Relaxed surfaces of AlS (R3m)

Miller indices refer to the conventional cell with roughly a = 3.6 Å, c = 25.2 Å. A slab's termination, or an adsorbate's site, needn't be the most stable one. Unless it was free, the lattice is the bulk crystal's, which may come from another functional.

A (0001) slab (4 Al and 4 S atoms), relaxed in r2SCAN with the first 4 atoms held:
8
Lattice="3.5734 0 0 -1.7867 3.0947 0 0 0 26.8208" pbc="T T F"
Al 0 2.063 10.597
S 0 0 11.64
S 0 2.063 15.18
Al 1.787 1.032 16.224
S 0 0 6.96
Al 0 2.063 8.004
Al 1.787 1.032 18.817
S 0 2.063 19.861

A (11-20) slab (14 Al and 14 S atoms), relaxed in r2SCAN:
28
Lattice="6.1894 0 0 2.0631 8.2204 0 0 0 24.6403" pbc="T T F"
S 4.096 3.608 6.866
S 6.183 7.156 6.858
Al 5.922 0.013 7.356
Al 5.912 2.556 7.359
Al 3.161 2.58 8.646
Al 5.235 8.165 8.644
S 3.166 7.094 8.743
S 1.101 3.671 8.755
Al 6.238 2.576 10.541
S 4.165 3.582 10.523
S 6.234 7.165 10.522
Al 2.115 8.178 10.539
Al 3.159 2.553 12.32
S 1.089 3.603 12.32
S 3.154 7.149 12.32
Al 5.227 8.192 12.32
Al 6.238 2.576 14.1
S 4.165 3.582 14.118
S 6.234 7.165 14.119
Al 2.115 8.178 14.102
S 1.101 3.671 15.886
S 3.166 7.094 15.897
Al 3.161 2.58 15.994
Al 5.235 8.165 15.997
Al 5.922 0.013 17.284
Al 5.912 2.556 17.281
S 4.096 3.608 17.775
S 6.183 7.156 17.782

A (0 1 -1 11) slab (14 Al and 14 S atoms), relaxed in r2SCAN with the first 10 atoms held:
28
Lattice="3.5734 0 0 1.7867 14.0119 0 0 0 26.7882" pbc="T T F"
Al 3.573 12.97 12.042
Al 3.573 2.985 12.326
S 3.573 10.687 12.407
S 1.787 4.433 12.566
Al 1.787 10.464 13.857
Al 1.787 0.479 14.142
S 1.787 8.18 14.222
S 3.573 1.927 14.381
Al 3.573 7.957 15.673
Al 1.787 11.985 15.957
S 3.573 4.543 7.159
S 1.787 7.829 7.199
Al 3.573 6.811 7.91
Al 1.787 3.91 8.417
S 1.787 1.626 8.74
Al 3.573 1.464 10.203
S 3.573 6.826 10.31
Al 1.787 5.428 10.485
S 1.787 13.189 10.606
S 3.573 5.611 15.864
S 3.573 13.428 16.213
Al 1.787 5.472 17.277
Al 3.573 9.458 17.8
S 1.787 10.906 18.018
S 1.787 3.438 18.376
Al 1.787 6.978 19.388
Al 3.573 4.607 19.473
S 3.573 8.4 19.872

A (1 0 -1 10) slab (14 Al and 14 S atoms), relaxed in r2SCAN with the first 12 atoms held:
28
Lattice="3.5734 0 0 0 13.1904 0 0 0 27.2236" pbc="T T F"
S 0 12.212 10.817
Al 1.787 12.368 12.276
Al 0 8.332 12.376
S 1.787 6.874 12.549
S 1.787 1.441 12.746
Al 0 1.598 14.205
Al 1.787 10.752 14.304
S 0 9.295 14.478
S 0 3.862 14.675
Al 1.787 4.018 16.133
Al 0 13.172 16.233
S 1.787 11.715 16.406
S 1.787 3.713 7.039
S 0 6.998 7.143
Al 0 4.699 7.793
Al 1.787 7.578 8.426
S 1.787 9.843 8.852
S 0 4.582 10.191
Al 0 9.945 10.321
Al 1.787 5.97 10.427
S 1.787 6.351 16.436
Al 0 6.419 17.856
Al 1.787 2.418 18.19
S 0 0.959 18.341
S 0 8.396 19.055
Al 0 4.816 19.897
Al 1.787 7.172 20.092
S 1.787 3.371 20.31
